Relaxed surfaces of ZrZnGa5N7 (P21)

Miller indices refer to the conventional cell with roughly a = 11.7 Å, b = 5.3 Å, c = 5.6 Å, beta = 103.9°. A slab's termination, or an adsorbate's site, needn't be the most stable one. Unless it was free, the lattice is the bulk crystal's, which may come from another functional.

A (001) slab (20 Ga, 28 N, 4 Zn and 4 Zr atoms), relaxed in RPBE with the first 38 atoms held:
56
Lattice="5.3221 0 0 0 12.0348 0 0 0 25.8557" pbc="T T F"
N 1.937 2.676 6.251
Ga 0.103 2.809 6.521
N 4.589 4.449 6.846
Ga 2.742 4.234 7.012
N 2.061 11.242 7.082
Zn 0.146 11.266 7.31
Zr 2.635 1.065 7.427
N 4.769 1.197 7.489
N 1.965 8.074 7.882
Ga 0.136 8.144 8.153
Ga 2.632 9.833 8.291
N 4.606 9.844 8.392
N 1.947 4.974 8.582
Ga 5.306 4.954 8.611
Ga 2.623 6.758 9.114
N 4.618 6.717 9.172
N 2.094 1.495 9.489
Zr 5.307 1.615 9.52
Zn 2.67 3.606 9.934
N 4.743 3.567 9.983
N 1.98 10.301 10.216
Ga 5.301 10.279 10.23
N 4.64 0.062 10.719
Ga 2.669 0.02 10.778
N 1.984 7.171 10.989
Ga 5.303 7.174 11.011
Ga 2.642 8.962 11.55
N 4.645 8.965 11.573
N 1.979 4.039 11.843
Ga 0.008 4.081 11.783
N 4.641 5.835 12.346
Ga 2.64 5.857 12.331
Zn 0.008 0.495 12.627
N 2.082 0.534 12.579
Zr 2.646 2.486 13.041
N 4.755 2.606 13.073
N 1.983 9.425 13.374
Ga 5.302 9.429 13.402
Ga 2.682 11.189 13.877
N 4.647 11.197 13.993
N 1.962 6.28 14.139
Ga 5.317 6.24 14.222
Ga 2.631 8.026 14.714
N 4.627 8.039 14.697
N 2.103 2.882 15.068
Zr 5.295 3.011 15.131
Zn 2.809 4.88 15.247
N 4.724 4.888 15.476
N 1.946 11.68 15.795
Ga 5.269 11.68 15.861
Ga 2.786 1.342 16.054
N 4.613 1.436 16.298
Ga 0.098 8.764 16.329
N 1.942 8.513 16.486
Ga 2.785 10.164 16.769
N 4.616 10.297 17.09

A (001) slab with C added as an adsorbate (1 C, 20 Ga, 28 N, 4 Zn and 4 Zr atoms), relaxed in RPBE with the first 38 atoms held:
57
Lattice="5.3221 0 0 0 12.0348 0 0 0 25.8557" pbc="T T F"
N 1.937 2.676 6.251
Ga 0.103 2.809 6.521
N 4.589 4.449 6.846
Ga 2.742 4.234 7.012
N 2.061 11.242 7.082
Zn 0.146 11.266 7.31
Zr 2.635 1.065 7.427
N 4.769 1.197 7.489
N 1.965 8.074 7.882
Ga 0.136 8.144 8.153
Ga 2.632 9.833 8.291
N 4.606 9.844 8.392
N 1.947 4.974 8.582
Ga 5.306 4.954 8.611
Ga 2.623 6.758 9.114
N 4.618 6.717 9.172
N 2.094 1.495 9.489
Zr 5.307 1.615 9.52
Zn 2.67 3.606 9.934
N 4.743 3.567 9.983
N 1.98 10.301 10.216
Ga 5.301 10.279 10.23
N 4.64 0.062 10.719
Ga 2.669 0.02 10.778
N 1.984 7.171 10.989
Ga 5.303 7.174 11.011
Ga 2.642 8.962 11.55
N 4.645 8.965 11.573
N 1.979 4.039 11.843
Ga 0.008 4.081 11.783
N 4.641 5.835 12.346
Ga 2.64 5.857 12.331
Zn 0.008 0.495 12.627
N 2.082 0.534 12.579
Zr 2.646 2.486 13.041
N 4.755 2.606 13.073
N 1.983 9.425 13.374
Ga 5.302 9.429 13.402
Ga 2.687 11.18 13.904
N 1.939 6.273 14.11
N 4.658 11.196 14.051
Ga 5.302 6.256 14.182
Ga 2.591 8.028 14.706
N 4.576 8.035 14.653
N 2.108 2.914 15.066
Zr 5.302 3.089 15.116
Zn 2.8 4.921 15.252
N 4.713 4.954 15.5
N 2.006 11.709 15.738
Ga 0.054 11.876 15.771
Ga 2.809 1.374 16.034
N 4.629 1.537 16.296
N 1.841 8.403 16.426
Ga 5.286 8.258 16.477
Ga 2.305 10.118 17.055
C 4.417 9.875 17.445
N 0.017 10.73 17.48

A (001) slab with C added as an adsorbate (1 C, 20 Ga, 28 N, 4 Zn and 4 Zr atoms), relaxed in RPBE with the first 38 atoms held:
57
Lattice="5.3221 0 0 0 12.0348 0 0 0 25.8557" pbc="T T F"
N 4.617 10.304 6.267
Ga 2.784 10.168 6.57
N 1.944 8.52 6.866
Ga 0.1 8.769 7.026
N 4.611 1.44 7.063
Ga 2.782 1.359 7.295
N 1.941 11.691 7.542
Ga 5.259 11.683 7.506
N 4.729 4.897 7.887
Zn 2.814 4.9 8.123
Zr 5.295 3.018 8.228
N 2.104 2.895 8.287
Ga 2.639 8.044 8.643
N 4.632 8.044 8.655
Ga 0.006 6.25 9.14
N 1.978 6.31 9.235
Ga 2.668 11.201 9.431
N 4.639 11.192 9.381
N 1.983 9.425 9.982
Ga 5.302 9.429 9.954
Zr 2.646 2.486 10.314
N 4.755 2.606 10.283
Zn 0.008 0.495 10.729
N 2.082 0.534 10.777
N 4.641 5.835 11.01
Ga 2.64 5.857 11.024
N 1.979 4.039 11.513
Ga 0.008 4.081 11.573
Ga 2.642 8.962 11.805
N 4.645 8.965 11.783
Ga 5.303 7.174 12.344
N 1.984 7.171 12.367
Ga 2.669 0.02 12.577
N 4.64 0.062 12.637
N 1.98 10.301 13.14
Ga 5.301 10.279 13.126
Zn 2.67 3.606 13.421
N 4.743 3.567 13.373
Zr 5.281 1.61 13.872
N 2.066 1.479 13.971
N 4.635 6.706 14.169
Ga 2.645 6.754 14.206
Ga 0.018 4.927 14.735
N 1.974 4.979 14.764
Ga 2.653 9.797 15.039
N 4.622 9.814 14.961
Ga 0.155 8.116 15.191
N 1.987 8.044 15.474
N 4.695 1.122 15.821
Zr 2.546 1.013 16.024
Zn 0.133 11.255 16.033
N 2.076 11.18 16.271
N 4.646 4.469 16.456
Ga 2.768 4.683 16.49
Ga 4.772 2.701 17.119
N 1.38 2.211 17.638
C 2.373 2.988 17.569

A (001) slab with C added as an adsorbate (1 C, 20 Ga, 28 N, 4 Zn and 4 Zr atoms), relaxed in RPBE with the first 38 atoms held:
57
Lattice="5.3221 0 0 0 12.0348 0 0 0 25.8557" pbc="T T F"
N 4.617 10.304 6.267
Ga 2.784 10.168 6.57
N 1.944 8.52 6.866
Ga 0.1 8.769 7.026
N 4.611 1.44 7.063
Ga 2.782 1.359 7.295
N 1.941 11.691 7.542
Ga 5.259 11.683 7.506
N 4.729 4.897 7.887
Zn 2.814 4.9 8.123
Zr 5.295 3.018 8.228
N 2.104 2.895 8.287
Ga 2.639 8.044 8.643
N 4.632 8.044 8.655
Ga 0.006 6.25 9.14
N 1.978 6.31 9.235
Ga 2.668 11.201 9.431
N 4.639 11.192 9.381
N 1.983 9.425 9.982
Ga 5.302 9.429 9.954
Zr 2.646 2.486 10.314
N 4.755 2.606 10.283
Zn 0.008 0.495 10.729
N 2.082 0.534 10.777
N 4.641 5.835 11.01
Ga 2.64 5.857 11.024
N 1.979 4.039 11.513
Ga 0.008 4.081 11.573
Ga 2.642 8.962 11.805
N 4.645 8.965 11.783
Ga 5.303 7.174 12.344
N 1.984 7.171 12.367
Ga 2.669 0.02 12.577
N 4.64 0.062 12.637
N 1.98 10.301 13.14
Ga 5.301 10.279 13.126
Zn 2.67 3.606 13.421
N 4.743 3.567 13.373
Zr 0.003 1.619 13.875
N 2.109 1.495 13.961
Ga 2.614 6.744 14.209
N 4.604 6.717 14.166
Ga 5.259 4.934 14.742
N 1.895 4.977 14.741
Ga 2.665 9.778 15.029
N 4.636 9.824 14.966
Ga 0.145 8.114 15.193
N 1.976 8.04 15.477
N 4.825 1.166 15.877
Zr 2.689 0.98 15.985
Zn 0.181 11.261 16.027
N 2.126 11.184 16.236
N 4.482 4.466 16.445
Ga 2.621 4.634 16.475
Ga 5.006 2.833 17.232
C 1.788 3.078 17.604
N 2.651 2.194 17.838

A (001) slab (20 Ga, 28 N, 4 Zn and 4 Zr atoms), relaxed in RPBE with the first 38 atoms held:
56
Lattice="5.3221 0 0 0 12.0348 0 0 0 25.8557" pbc="T T F"
N 4.617 10.304 6.267
Ga 2.784 10.168 6.57
N 1.944 8.52 6.866
Ga 0.1 8.769 7.026
N 4.611 1.44 7.063
Ga 2.782 1.359 7.295
N 1.941 11.691 7.542
Ga 5.259 11.683 7.506
N 4.729 4.897 7.887
Zn 2.814 4.9 8.123
Zr 5.295 3.018 8.228
N 2.104 2.895 8.287
Ga 2.639 8.044 8.643
N 4.632 8.044 8.655
Ga 0.006 6.25 9.14
N 1.978 6.31 9.235
Ga 2.668 11.201 9.431
N 4.639 11.192 9.381
N 1.983 9.425 9.982
Ga 5.302 9.429 9.954
Zr 2.646 2.486 10.314
N 4.755 2.606 10.283
Zn 0.008 0.495 10.729
N 2.082 0.534 10.777
N 4.641 5.835 11.01
Ga 2.64 5.857 11.024
N 1.979 4.039 11.513
Ga 0.008 4.081 11.573
Ga 2.642 8.962 11.805
N 4.645 8.965 11.783
Ga 5.303 7.174 12.344
N 1.984 7.171 12.367
Ga 2.669 0.02 12.577
N 4.64 0.062 12.637
N 1.98 10.301 13.14
Ga 5.301 10.279 13.126
Zn 2.67 3.606 13.421
N 4.743 3.567 13.373
Zr 5.319 1.611 13.84
N 2.093 1.506 13.887
N 4.619 6.716 14.183
Ga 2.623 6.757 14.243
Ga 5.305 4.952 14.747
N 1.947 4.974 14.776
N 4.606 9.845 14.965
Ga 2.633 9.833 15.067
Ga 0.135 8.144 15.201
N 1.964 8.075 15.472
Zr 2.639 1.065 15.939
N 4.772 1.196 15.87
Zn 0.148 11.266 16.052
Ga 2.74 4.231 16.346
N 2.062 11.24 16.277
N 4.588 4.444 16.509
Ga 0.105 2.808 16.84
N 1.939 2.675 17.116

A (301) slab with C added as an adsorbate (1 C, 30 Ga, 42 N, 6 Zn and 6 Zr atoms), relaxed in RPBE with the first 42 atoms held:
85
Lattice="5.3221 0 0 0 23.1497 0 0 0 21.9838" pbc="T T F"
Zr 2.635 13.748 6.135
N 4.601 13.86 6.172
N 4.658 10.466 6.345
N 4.697 17.298 6.365
N 4.615 0.764 6.507
N 4.624 3.994 6.545
N 4.632 7.226 6.509
N 4.609 20.649 6.451
Zn 2.776 17.261 6.555
Ga 2.776 20.651 6.677
Ga 2.791 0.743 6.792
Ga 2.8 4.002 6.822
Ga 2.81 7.242 6.797
Ga 2.869 10.458 6.755
Ga 5.294 18.978 7.053
Ga 5.287 8.884 7.229
Zn 5.288 12.119 7.234
N 2.08 15.426 7.219
Zr 5.24 15.553 7.202
N 1.938 18.974 7.188
Ga 5.285 22.281 7.233
Ga 5.274 2.373 7.325
Ga 5.279 5.621 7.332
N 2.084 12.177 7.288
N 1.922 22.251 7.258
N 1.943 2.365 7.416
N 1.947 5.627 7.413
N 1.952 8.876 7.377
N 4.635 8.924 9.249
N 4.623 15.431 9.224
Zr 2.613 18.788 9.231
N 4.72 18.891 9.188
N 4.625 2.396 9.337
N 4.636 5.643 9.326
Ga 2.641 8.911 9.35
Ga 2.664 12.193 9.283
N 4.629 12.2 9.254
Ga 2.657 15.423 9.311
Zn 2.64 22.246 9.311
N 4.718 22.3 9.298
Ga 2.64 2.41 9.379
Ga 2.644 5.645 9.404
Ga 5.306 10.577 10.068
N 1.964 13.817 10.145
Ga 5.301 13.809 10.099
N 1.951 0.784 10.24
Ga 5.303 0.783 10.2
Ga 0.011 4.016 10.154
N 1.98 7.293 10.231
Ga 5.31 7.304 10.162
N 1.974 10.573 10.155
N 2.056 17.061 10.185
Zn 5.3 17.12 10.169
N 1.975 4.018 10.273
N 2.055 20.468 10.295
Zr 5.272 20.576 10.252
N 4.831 3.678 12.12
N 4.617 7.457 12.115
Ga 2.623 10.633 12.147
N 4.603 10.659 12.053
N 4.603 13.872 12.058
N 4.703 0.643 12.239
Ga 2.632 7.388 12.219
Ga 2.617 13.858 12.156
Ga 2.624 17.078 12.248
N 4.58 17.104 12.215
Zr 2.584 0.596 12.253
N 4.588 20.343 12.286
Zn 2.31 4.083 12.367
Ga 2.63 20.356 12.44
Ga 0.159 9.085 12.669
Ga 0.146 12.26 12.66
Ga 0.134 15.481 12.69
Ga 0.114 18.691 12.806
N 1.966 12.245 12.948
Zn 0.105 22.03 12.941
N 1.974 9.033 12.972
N 1.955 15.453 12.983
N 1.943 18.693 13.047
N 1.995 5.851 13.148
Ga 0.164 6.086 13.136
N 2.022 22.024 13.134
N 1.949 2.272 13.324
C 4.737 4.276 13.281
Zr 5.315 2.178 13.56

A (301) slab with C added as an adsorbate (1 C, 30 Ga, 42 N, 6 Zn and 6 Zr atoms), relaxed in RPBE with the first 42 atoms held:
85
Lattice="5.3221 0 0 0 23.1497 0 0 0 21.9838" pbc="T T F"
Zr 2.635 13.748 6.135
N 4.601 13.86 6.172
N 4.658 10.466 6.345
N 4.697 17.298 6.365
N 4.615 0.764 6.507
N 4.624 3.994 6.545
N 4.632 7.226 6.509
N 4.609 20.649 6.451
Zn 2.776 17.261 6.555
Ga 2.776 20.651 6.677
Ga 2.791 0.743 6.792
Ga 2.8 4.002 6.822
Ga 2.81 7.242 6.797
Ga 2.869 10.458 6.755
Ga 5.294 18.978 7.053
Ga 5.287 8.884 7.229
Zn 5.288 12.119 7.234
N 2.08 15.426 7.219
Zr 5.24 15.553 7.202
N 1.938 18.974 7.188
Ga 5.285 22.281 7.233
Ga 5.274 2.373 7.325
Ga 5.279 5.621 7.332
N 2.084 12.177 7.288
N 1.922 22.251 7.258
N 1.943 2.365 7.416
N 1.947 5.627 7.413
N 1.952 8.876 7.377
N 4.635 8.924 9.249
N 4.623 15.431 9.224
Zr 2.613 18.788 9.231
N 4.72 18.891 9.188
N 4.625 2.396 9.337
N 4.636 5.643 9.326
Ga 2.641 8.911 9.35
Ga 2.664 12.193 9.283
N 4.629 12.2 9.254
Ga 2.657 15.423 9.311
Zn 2.64 22.246 9.311
N 4.718 22.3 9.298
Ga 2.64 2.41 9.379
Ga 2.644 5.645 9.404
Ga 5.28 10.556 10.121
N 1.957 13.813 10.148
Ga 5.292 13.81 10.107
Ga 5.298 0.8 10.237
N 1.963 4.048 10.228
Ga 5.315 4.034 10.199
Ga 5.253 7.27 10.227
N 1.959 10.556 10.191
N 2.05 17.058 10.181
Zn 5.294 17.128 10.175
N 1.961 0.8 10.288
N 1.933 7.287 10.25
N 2.054 20.473 10.287
Zr 5.27 20.583 10.263
Zn 2.76 3.753 12.037
N 4.766 3.965 12.049
Ga 2.707 7.223 12.037
N 4.583 7.168 12.102
N 4.594 10.609 12.07
Ga 2.597 10.726 12.122
N 4.58 13.869 12.068
Ga 2.59 13.884 12.159
Ga 2.605 17.107 12.248
N 4.564 17.13 12.223
Zr 2.571 0.664 12.334
N 4.703 0.806 12.327
N 4.578 20.403 12.299
Ga 2.614 20.405 12.447
Ga 0.1 12.236 12.675
Ga 0.107 15.496 12.695
Ga 0.091 18.734 12.813
N 1.922 12.279 12.971
N 1.93 15.478 12.978
N 1.925 18.727 13.028
Zn 0.067 22.141 12.958
Ga 4.8 8.906 13.061
N 2.48 9.067 13.135
N 1.994 22.065 13.141
N 1.96 2.443 13.282
Zr 5.278 2.634 13.368
N 1.562 6.976 13.62
C 1.435 8.304 13.586
Ga 5.163 5.787 13.672

A (301) slab with C added as an adsorbate (1 C, 30 Ga, 42 N, 6 Zn and 6 Zr atoms), relaxed in RPBE with the first 42 atoms held:
85
Lattice="5.3221 0 0 0 23.1497 0 0 0 21.9838" pbc="T T F"
Zr 2.635 13.748 6.135
N 4.601 13.86 6.172
N 4.658 10.466 6.345
N 4.697 17.298 6.365
N 4.615 0.764 6.507
N 4.624 3.994 6.545
N 4.632 7.226 6.509
N 4.609 20.649 6.451
Zn 2.776 17.261 6.555
Ga 2.776 20.651 6.677
Ga 2.791 0.743 6.792
Ga 2.8 4.002 6.822
Ga 2.81 7.242 6.797
Ga 2.869 10.458 6.755
Ga 5.294 18.978 7.053
Ga 5.287 8.884 7.229
Zn 5.288 12.119 7.234
N 2.08 15.426 7.219
Zr 5.24 15.553 7.202
N 1.938 18.974 7.188
Ga 5.285 22.281 7.233
Ga 5.274 2.373 7.325
Ga 5.279 5.621 7.332
N 2.084 12.177 7.288
N 1.922 22.251 7.258
N 1.943 2.365 7.416
N 1.947 5.627 7.413
N 1.952 8.876 7.377
N 4.635 8.924 9.249
N 4.623 15.431 9.224
Zr 2.613 18.788 9.231
N 4.72 18.891 9.188
N 4.625 2.396 9.337
N 4.636 5.643 9.326
Ga 2.641 8.911 9.35
Ga 2.664 12.193 9.283
N 4.629 12.2 9.254
Ga 2.657 15.423 9.311
Zn 2.64 22.246 9.311
N 4.718 22.3 9.298
Ga 2.64 2.41 9.379
Ga 2.644 5.645 9.404
Ga 0.032 0.802 10.09
Ga 5.298 7.302 10.131
Ga 5.304 10.566 10.078
N 1.962 13.818 10.145
Ga 5.3 13.799 10.102
N 1.964 4.011 10.215
Ga 5.316 4.027 10.24
N 1.97 7.291 10.237
N 1.973 10.572 10.157
N 2.052 17.063 10.182
Zn 5.296 17.107 10.167
N 1.981 0.773 10.303
N 2.051 20.47 10.294
Zr 5.272 20.575 10.284
N 4.6 7.366 12.098
N 4.601 10.586 12.066
N 4.594 13.822 12.061
N 4.866 1.119 12.18
Zn 2.678 4.127 12.218
N 4.728 4.102 12.18
Ga 2.614 10.584 12.152
Ga 2.606 13.821 12.156
Ga 2.604 17.049 12.241
N 4.559 17.047 12.207
Zr 2.583 0.629 12.344
Ga 2.618 7.329 12.263
N 4.558 20.292 12.31
Ga 2.591 20.342 12.388
Ga 0.185 5.787 12.72
Ga 0.145 8.978 12.686
Ga 0.135 12.195 12.663
Ga 0.119 15.425 12.693
Ga 0.088 18.623 12.793
N 1.957 12.208 12.944
N 1.964 8.989 12.982
N 1.941 15.424 12.98
N 1.917 18.677 13.024
N 1.976 5.746 13.145
N 1.959 22.016 13.081
N 2.086 2.365 13.307
Zn 0.05 21.768 13.344
C 4.897 0.55 13.383
Zr 0.17 2.686 13.53

A (301) slab with C added as an adsorbate (1 C, 30 Ga, 42 N, 6 Zn and 6 Zr atoms), relaxed in RPBE with the first 42 atoms held:
85
Lattice="5.3221 0 0 0 23.1497 0 0 0 21.9838" pbc="T T F"
Zr 2.635 13.748 6.135
N 4.601 13.86 6.172
N 4.658 10.466 6.345
N 4.697 17.298 6.365
N 4.615 0.764 6.507
N 4.624 3.994 6.545
N 4.632 7.226 6.509
N 4.609 20.649 6.451
Zn 2.776 17.261 6.555
Ga 2.776 20.651 6.677
Ga 2.791 0.743 6.792
Ga 2.8 4.002 6.822
Ga 2.81 7.242 6.797
Ga 2.869 10.458 6.755
Ga 5.294 18.978 7.053
Ga 5.287 8.884 7.229
Zn 5.288 12.119 7.234
N 2.08 15.426 7.219
Zr 5.24 15.553 7.202
N 1.938 18.974 7.188
Ga 5.285 22.281 7.233
Ga 5.274 2.373 7.325
Ga 5.279 5.621 7.332
N 2.084 12.177 7.288
N 1.922 22.251 7.258
N 1.943 2.365 7.416
N 1.947 5.627 7.413
N 1.952 8.876 7.377
N 4.635 8.924 9.249
N 4.623 15.431 9.224
Zr 2.613 18.788 9.231
N 4.72 18.891 9.188
N 4.625 2.396 9.337
N 4.636 5.643 9.326
Ga 2.641 8.911 9.35
Ga 2.664 12.193 9.283
N 4.629 12.2 9.254
Ga 2.657 15.423 9.311
Zn 2.64 22.246 9.311
N 4.718 22.3 9.298
Ga 2.64 2.41 9.379
Ga 2.644 5.645 9.404
N 1.895 10.584 10.101
Ga 5.247 10.553 10.07
Ga 5.288 13.811 10.112
Ga 0.002 0.795 10.179
Ga 0.01 4.016 10.192
N 1.981 4.015 10.233
Ga 0.006 7.29 10.226
N 1.953 13.814 10.156
N 2.05 17.058 10.186
Zn 5.295 17.13 10.168
N 1.967 0.779 10.255
N 2.014 7.31 10.274
N 2.058 20.467 10.293
Zr 5.274 20.582 10.251
Ga 2.429 10.797 11.976
N 4.773 7.091 12.09
N 4.476 10.75 12.11
N 4.555 13.907 12.072
N 4.831 3.897 12.185
Zn 2.728 4.023 12.249
Ga 2.836 7.17 12.211
Ga 2.568 13.897 12.164
Ga 2.606 17.108 12.247
N 4.562 17.146 12.217
Zr 2.611 0.637 12.274
N 4.768 0.75 12.259
N 4.597 20.396 12.292
Ga 2.635 20.39 12.439
Ga 0.356 5.597 12.739
Ga 0.099 15.522 12.697
N 2.993 9.12 12.766
Ga 0.056 12.313 12.755
Ga 0.107 18.735 12.81
C 4.252 9.548 12.859
Zn 0.13 22.093 12.94
N 1.881 12.291 12.996
N 1.919 15.488 12.992
N 1.937 18.725 13.041
N 2.046 22.056 13.137
N 2.144 5.678 13.176
N 1.994 2.309 13.32
Zr 0.019 2.393 13.391
Ga 0.013 8.189 14.087

A (301) slab with C added as an adsorbate (1 C, 30 Ga, 42 N, 6 Zn and 6 Zr atoms), relaxed in RPBE with the first 42 atoms held:
85
Lattice="5.3221 0 0 0 23.1497 0 0 0 21.9838" pbc="T T F"
Zr 2.635 13.748 6.135
N 4.601 13.86 6.172
N 4.658 10.466 6.345
N 4.697 17.298 6.365
N 4.615 0.764 6.507
N 4.624 3.994 6.545
N 4.632 7.226 6.509
N 4.609 20.649 6.451
Zn 2.776 17.261 6.555
Ga 2.776 20.651 6.677
Ga 2.791 0.743 6.792
Ga 2.8 4.002 6.822
Ga 2.81 7.242 6.797
Ga 2.869 10.458 6.755
Ga 5.294 18.978 7.053
Ga 5.287 8.884 7.229
Zn 5.288 12.119 7.234
N 2.08 15.426 7.219
Zr 5.24 15.553 7.202
N 1.938 18.974 7.188
Ga 5.285 22.281 7.233
Ga 5.274 2.373 7.325
Ga 5.279 5.621 7.332
N 2.084 12.177 7.288
N 1.922 22.251 7.258
N 1.943 2.365 7.416
N 1.947 5.627 7.413
N 1.952 8.876 7.377
N 4.635 8.924 9.249
N 4.623 15.431 9.224
Zr 2.613 18.788 9.231
N 4.72 18.891 9.188
N 4.625 2.396 9.337
N 4.636 5.643 9.326
Ga 2.641 8.911 9.35
Ga 2.664 12.193 9.283
N 4.629 12.2 9.254
Ga 2.657 15.423 9.311
Zn 2.64 22.246 9.311
N 4.718 22.3 9.298
Ga 2.64 2.41 9.379
Ga 2.644 5.645 9.404
Ga 5.3 7.305 10.14
Ga 5.304 10.572 10.081
N 1.963 13.815 10.144
Ga 5.3 13.807 10.105
Ga 5.301 0.78 10.212
N 1.964 4.016 10.243
Ga 5.315 4.004 10.197
N 1.973 7.289 10.24
N 1.973 10.568 10.157
N 2.056 17.06 10.182
Zn 5.299 17.121 10.174
Zr 5.272 20.58 10.249
N 1.961 0.822 10.312
N 2.056 20.472 10.288
Zn 2.738 4.363 12.086
N 4.608 7.337 12.123
N 4.601 10.59 12.072
N 4.6 13.849 12.066
N 4.654 0.714 12.158
N 4.754 4.031 12.197
Ga 2.612 10.605 12.15
Ga 2.609 13.844 12.157
Ga 2.621 17.08 12.248
N 4.579 17.107 12.222
Ga 2.618 7.366 12.26
N 4.594 20.375 12.288
Zr 2.485 0.681 12.397
Ga 2.632 20.373 12.411
Ga 0.139 8.982 12.696
Ga 0.133 12.218 12.664
Ga 0.126 15.472 12.693
Ga 0.193 5.753 12.762
Ga 0.11 18.708 12.806
N 1.957 12.224 12.937
Zn 0.084 22.106 12.894
N 1.96 9.006 12.982
N 1.95 15.447 12.973
N 1.943 18.707 13.022
N 2.029 22.04 13.108
N 1.987 5.777 13.155
Zr 4.947 2.396 13.413
N 1.654 2.141 14.131
C 2.898 2.266 14.199

A (301) slab (30 Ga, 42 N, 6 Zn and 6 Zr atoms), relaxed in RPBE with the first 42 atoms held:
84
Lattice="5.3221 0 0 0 23.1497 0 0 0 21.9838" pbc="T T F"
Zr 2.635 13.748 6.135
N 4.601 13.86 6.172
N 4.658 10.466 6.345
N 4.697 17.298 6.365
N 4.615 0.764 6.507
N 4.624 3.994 6.545
N 4.632 7.226 6.509
N 4.609 20.649 6.451
Zn 2.776 17.261 6.555
Ga 2.776 20.651 6.677
Ga 2.791 0.743 6.792
Ga 2.8 4.002 6.822
Ga 2.81 7.242 6.797
Ga 2.869 10.458 6.755
Ga 5.294 18.978 7.053
Ga 5.287 8.884 7.229
Zn 5.288 12.119 7.234
N 2.08 15.426 7.219
Zr 5.24 15.553 7.202
N 1.938 18.974 7.188
Ga 5.285 22.281 7.233
Ga 5.274 2.373 7.325
Ga 5.279 5.621 7.332
N 2.084 12.177 7.288
N 1.922 22.251 7.258
N 1.943 2.365 7.416
N 1.947 5.627 7.413
N 1.952 8.876 7.377
N 4.635 8.924 9.249
N 4.623 15.431 9.224
Zr 2.613 18.788 9.231
N 4.72 18.891 9.188
N 4.625 2.396 9.337
N 4.636 5.643 9.326
Ga 2.641 8.911 9.35
Ga 2.664 12.193 9.283
N 4.629 12.2 9.254
Ga 2.657 15.423 9.311
Zn 2.64 22.246 9.311
N 4.718 22.3 9.298
Ga 2.64 2.41 9.379
Ga 2.644 5.645 9.404
Ga 5.302 7.303 10.134
Ga 5.305 10.569 10.08
N 1.964 13.817 10.146
Ga 5.301 13.804 10.105
Ga 5.318 0.791 10.172
Ga 0.002 4.02 10.201
N 1.968 4.014 10.229
N 1.973 7.29 10.234
N 1.974 10.57 10.157
N 2.057 17.063 10.184
Zn 5.3 17.117 10.174
N 1.961 0.783 10.26
N 2.057 20.473 10.294
Zr 5.274 20.576 10.253
N 4.611 7.336 12.106
N 4.606 10.586 12.071
N 4.603 13.848 12.068
N 4.743 4.037 12.193
Zn 2.623 4.093 12.247
Ga 2.617 10.591 12.152
Ga 2.611 13.84 12.158
Ga 2.622 17.083 12.25
N 4.581 17.112 12.225
Zr 2.577 0.663 12.282
N 4.74 0.789 12.264
Ga 2.624 7.328 12.254
N 4.596 20.39 12.295
Ga 2.63 20.386 12.427
Ga 0.204 5.755 12.73
Ga 0.148 8.971 12.685
Ga 0.137 12.211 12.661
Ga 0.128 15.47 12.691
Ga 0.111 18.713 12.806
N 1.961 12.218 12.937
Zn 0.112 22.103 12.925
N 1.969 8.986 12.973
N 1.952 15.449 12.973
N 1.945 18.715 13.029
N 1.994 5.746 13.139
N 2.034 22.066 13.115
N 1.938 2.356 13.313
Zr 5.293 2.468 13.346
